Relaxed point defects in ZnAl2O4 (Fd-3m)

Each is one defect in a periodic cell, named by the atoms that it adds and removes. Nearby atoms may have rearranged, and its site needn't be the most stable one. Unless it was free, the lattice is the bulk crystal's, which may come from another functional.

One Al vacancy (Al31O64Zn16, net moment 3 μB), relaxed in r2SCAN:
111
Lattice="-8.0786 8.0786 0 0 -8.0786 -8.0786 -8.0786 0 8.0786" pbc="T T T"
Al -2.02 -6.057 -8.078
Al -6.057 -2.02 -8.078
O -2.139 -6.174 -6.174
O -6.174 -2.139 -6.174
Al -2.02 -8.078 -6.057
Al -8.078 -2.02 -6.057
O -4.154 -4.154 -5.945
O -8.197 -0.118 -5.949
Zn -1.007 -5.05 -5.05
Zn -5.05 -1.007 -5.05
O -4.154 -5.945 -4.154
O -5.945 -4.154 -4.154
O -8.18 -1.896 -4.157
O -9.975 -0.102 -4.157
Al -4.039 -4.039 -4.039
Al -10.098 -2.02 -4.024
Al -2.02 -2.02 -4.037
Al -8.079 0 -4.039
O -2.133 -3.925 -3.925
O -3.925 -2.133 -3.925
O -6.183 0.102 -3.921
O -7.977 1.896 -3.921
Zn -7.071 -3.029 -3.029
Zn -11.107 1.007 -3.029
O -6.174 -6.174 -2.139
O -3.925 -3.925 -2.133
O -10.19 -2.111 -2.111
O -2.133 -2.133 -2.133
O -7.96 0.118 -2.129
O -6.174 1.905 -2.134
Al -6.057 -8.078 -2.02
Al -8.078 -6.057 -2.02
Al -10.098 -4.024 -2.02
Al -2.02 -4.037 -2.02
Al -12.102 -2.02 -2.02
Al -4.037 -2.02 -2.02
Al -6.059 -0.001 -2.021
Al -8.08 2.02 -2.021
O -8.18 -4.157 -1.896
O -5.94 -1.905 -1.905
O -12.236 -0.102 -1.896
O -4.149 -0.11 -1.906
O -9.983 2.139 -1.905
O -8.189 3.93 -1.906
Zn -5.05 -5.05 -1.007
Zn -9.078 -0.999 -0.999
Zn -1.009 -1.009 -1.009
Zn -5.051 3.028 -1.042
O -8.197 -5.949 -0.118
O -9.975 -4.157 -0.102
O -12.236 -1.896 -0.102
O -4.149 -1.906 -0.11
O -14.028 -0.118 -0.118
O -5.943 -0.115 -0.115
O -8.193 2.136 -0.115
O -9.984 3.93 -0.11
Al -8.079 -4.039 0
Al -6.059 -2.021 -0.001
Al -12.118 0 0
Al -4.039 0 0
Al -10.1 2.02 -0.001
Al -8.079 4.039 0
O -6.183 -3.921 0.102
O -7.96 -2.129 0.118
O -10.208 0.118 0.118
O -2.136 0.115 0.115
O -12 1.896 0.102
O -3.93 1.906 0.11
O -6.173 4.149 0.11
O -7.964 5.943 0.115
Zn -11.107 -3.029 1.007
Zn -15.158 0.999 0.999
Zn -7.07 1.009 1.009
Zn -11.107 5.051 1.042
O -7.977 -3.921 1.896
O -6.174 -2.134 1.905
O -12 0.102 1.896
O -3.93 0.11 1.906
O -10.213 1.905 1.905
O -7.969 4.149 1.906
Al -8.08 -2.021 2.02
Al -10.1 -0.001 2.02
Al -12.134 2.02 2.02
Al -4.042 2.02 2.02
O -12.285 3.873 1.962
Al -14.137 4.024 2.02
Al -6.058 4.037 2.02
O -9.983 -1.905 2.139
O -8.193 -0.115 2.136
O -14.046 2.111 2.111
O -5.946 2.133 2.133
O -9.984 6.174 2.134
Zn -5.051 -1.042 3.028
Zn -9.121 3.028 3.028
O -8.189 -1.906 3.93
O -9.984 -0.11 3.93
O -12.285 1.962 3.873
O -14.195 3.873 3.873
Al -8.079 0 4.039
Al -14.137 2.02 4.024
Al -6.058 2.02 4.037
O -6.173 0.11 4.149
O -7.969 1.906 4.149
O -10.041 4.206 4.206
O -11.951 6.116 4.206
Zn -11.107 1.042 5.051
Zn -15.115 5.051 5.051
O -7.964 0.115 5.943
O -11.951 4.206 6.116
O -9.984 2.134 6.174
O -14.023 6.174 6.174
